Relaxed surfaces of PbSc2O4 (Pnma)

Miller indices refer to the conventional cell with roughly a = 9.8 Å, b = 3.2 Å, c = 11.4 Å. A slab's termination, or an adsorbate's site, needn't be the most stable one. Unless it was free, the lattice is the bulk crystal's, which may come from another functional.

A (001) slab (16 O, 4 Pb and 8 Sc atoms), relaxed in r2SCAN:
28
Lattice="3.1931 0 0 0 9.8162 0 0 0 25.5759" pbc="T T F"
O 0.798 5.048 7.629
Pb 0.798 2.833 8.15
O 2.395 7.814 8.456
Sc 2.395 5.779 8.612
Sc 0.798 9.061 8.829
O 2.395 0.668 9.037
O 2.395 3.696 9.643
O 0.798 5.973 10.223
O 0.798 9.108 10.806
Sc 2.395 0.717 11.153
Sc 0.798 4.101 11.206
O 0.798 2.016 11.578
Pb 2.395 7.209 11.579
O 2.395 4.693 12.38
O 2.395 9.601 13.196
Pb 2.395 2.301 13.997
O 0.798 6.924 13.998
Sc 2.395 5.625 14.423
Sc 0.798 9.009 14.37
O 0.798 4.2 14.77
O 0.798 1.065 15.353
O 2.395 8.604 15.933
O 2.395 5.576 16.539
Sc 0.798 4.153 16.747
Sc 2.395 0.871 16.964
O 2.395 2.906 17.12
Pb 0.798 7.741 17.426
O 0.798 0.14 17.947

A (100) slab (32 O, 8 Pb and 16 Sc atoms), relaxed in r2SCAN:
56
Lattice="3.1931 0 0 0 11.4235 0 0 0 34.4641" pbc="T T F"
Pb 0.798 3.779 7.652
O 2.395 2.01 8.055
O 2.395 5.522 8.691
Sc 0.798 1.194 9.211
O 0.798 10.636 9.198
Sc 0.798 6.891 9.265
O 2.395 8.094 9.671
O 0.798 3.35 9.986
Sc 2.395 10.097 10.343
O 2.395 0.835 10.643
Sc 2.395 4.496 10.702
O 0.798 5.915 10.983
O 0.798 9.667 11.906
Pb 0.798 1.605 12.37
Pb 2.395 7.533 12.36
O 2.395 4.085 12.746
O 2.395 0.213 13.658
Sc 0.798 10.179 13.951
Sc 0.798 4.439 14.079
O 0.798 6.533 14.089
O 2.395 8.934 14.522
O 0.798 2.482 14.997
O 2.395 4.888 15.52
Sc 2.395 6.981 15.493
Sc 2.395 1.247 15.561
O 0.798 11.206 15.867
O 0.798 7.344 16.823
Pb 2.395 9.79 17.184
Pb 0.798 4.078 17.281
O 2.395 1.632 17.642
O 2.395 5.495 18.597
Sc 0.798 6.959 18.903
O 0.798 10.599 18.944
Sc 0.798 1.269 18.971
O 2.395 8.193 19.467
O 0.798 3.222 19.942
O 2.395 0.821 20.375
Sc 2.395 10.15 20.385
Sc 2.395 4.467 20.513
O 0.798 5.925 20.806
O 0.798 9.796 21.718
Pb 0.798 1.821 22.104
Pb 2.395 7.317 22.094
O 2.395 3.955 22.558
O 2.395 0.204 23.482
O 0.798 6.547 23.821
Sc 0.798 10.208 23.762
Sc 0.798 4.385 24.121
O 2.395 9.061 24.478
O 0.798 2.382 24.793
Sc 2.395 1.179 25.199
O 2.395 4.924 25.267
Sc 2.395 6.906 25.254
O 0.798 11.234 25.773
O 0.798 7.721 26.409
Pb 2.395 9.49 26.813

A (100) slab (64 O, 16 Pb and 32 Sc atoms), relaxed in r2SCAN:
112
Lattice="6.3863 0 0 0 11.4235 0 0 0 34.6009" pbc="T T F"
Pb 0.777 3.667 7.627
Pb 5.572 9.881 7.714
O 5.685 1.829 8.096
O 2.264 1.948 8.098
O 2.324 5.563 8.794
O 5.626 5.558 8.851
Sc 3.948 1.495 9.061
O 4.104 10.72 9.118
Sc 3.963 6.754 9.224
O 0.713 10.598 9.179
Sc 0.794 1.252 9.339
Sc 0.8 6.848 9.315
O 5.548 8.264 9.33
O 2.426 8.137 9.687
O 0.78 3.324 10.071
O 3.987 3.201 10.321
Sc 2.451 10.109 10.348
O 2.437 0.77 10.65
Sc 2.389 4.463 10.699
Sc 5.57 4.477 10.692
Sc 5.608 10.179 10.724
O 5.622 0.798 10.808
O 3.966 5.911 11.01
O 0.806 5.956 11.085
O 0.844 9.704 11.923
O 3.957 9.774 11.902
Pb 3.967 1.651 12.223
Pb 2.383 7.49 12.305
Pb 0.804 1.585 12.547
Pb 5.562 7.367 12.551
O 2.383 4.109 12.805
O 5.593 4.126 12.81
O 5.631 0.169 13.746
O 2.354 0.175 13.763
Sc 3.982 10.212 14.022
Sc 0.798 4.429 14.128
Sc 3.985 4.391 14.107
O 0.767 6.537 14.118
O 4.02 6.502 14.126
Sc 0.806 10.149 14.061
O 5.566 8.892 14.55
O 2.416 8.919 14.595
O 0.79 2.46 15.043
O 3.994 2.494 15.137
Sc 2.401 6.989 15.526
Sc 2.395 1.231 15.62
Sc 5.583 1.212 15.625
O 2.394 4.892 15.567
O 5.589 4.887 15.602
Sc 5.585 6.974 15.611
O 3.983 11.201 15.926
O 0.806 11.176 15.957
O 0.814 7.321 16.878
O 3.977 7.308 16.883
Pb 2.396 9.793 17.243
Pb 3.989 4.055 17.262
Pb 5.59 9.767 17.339
Pb 0.798 4.081 17.358
O 2.379 1.609 17.723
O 5.603 1.596 17.718
O 2.387 5.464 18.644
O 5.597 5.489 18.675
Sc 3.994 1.262 18.99
Sc 0.798 6.943 18.981
Sc 3.996 6.924 18.975
O 0.799 10.604 19.034
O 3.991 10.598 18.999
Sc 0.792 1.277 19.074
O 5.586 8.206 19.464
O 2.403 8.172 19.558
O 0.777 3.207 20.006
O 4.013 3.181 20.051
O 2.426 0.825 20.483
O 5.559 0.79 20.475
Sc 2.388 4.437 20.54
Sc 2.395 10.141 20.472
Sc 5.594 10.103 20.494
Sc 5.597 4.5 20.579
O 0.839 5.887 20.838
O 3.948 5.88 20.855
O 0.811 9.82 21.796
O 3.986 9.838 21.791
Pb 4.018 1.655 22.05
Pb 2.389 7.297 22.054
Pb 0.81 1.778 22.296
Pb 5.612 7.363 22.378
O 2.349 3.992 22.678
O 5.622 4.062 22.698
O 2.387 0.244 23.516
O 5.614 0.199 23.591
O 3.957 6.509 23.792
Sc 3.971 4.468 23.877
Sc 0.804 10.175 23.902
Sc 4.01 10.189 23.909
O 0.756 6.481 23.951
Sc 0.742 4.397 24.253
O 5.592 8.913 24.28
O 2.413 9.036 24.53
O 0.767 2.426 24.913
Sc 2.393 1.136 25.286
O 4.031 2.552 25.271
Sc 2.399 6.964 25.262
Sc 5.617 1.043 25.377
O 2.48 4.886 25.422
O 5.475 5.009 25.483
Sc 5.632 7.206 25.54
O 3.953 11.269 25.75
O 0.869 11.275 25.807
O 3.895 7.541 26.504
O 0.929 7.659 26.502
Pb 4.008 4.169 26.887
Pb 2.416 9.379 26.974
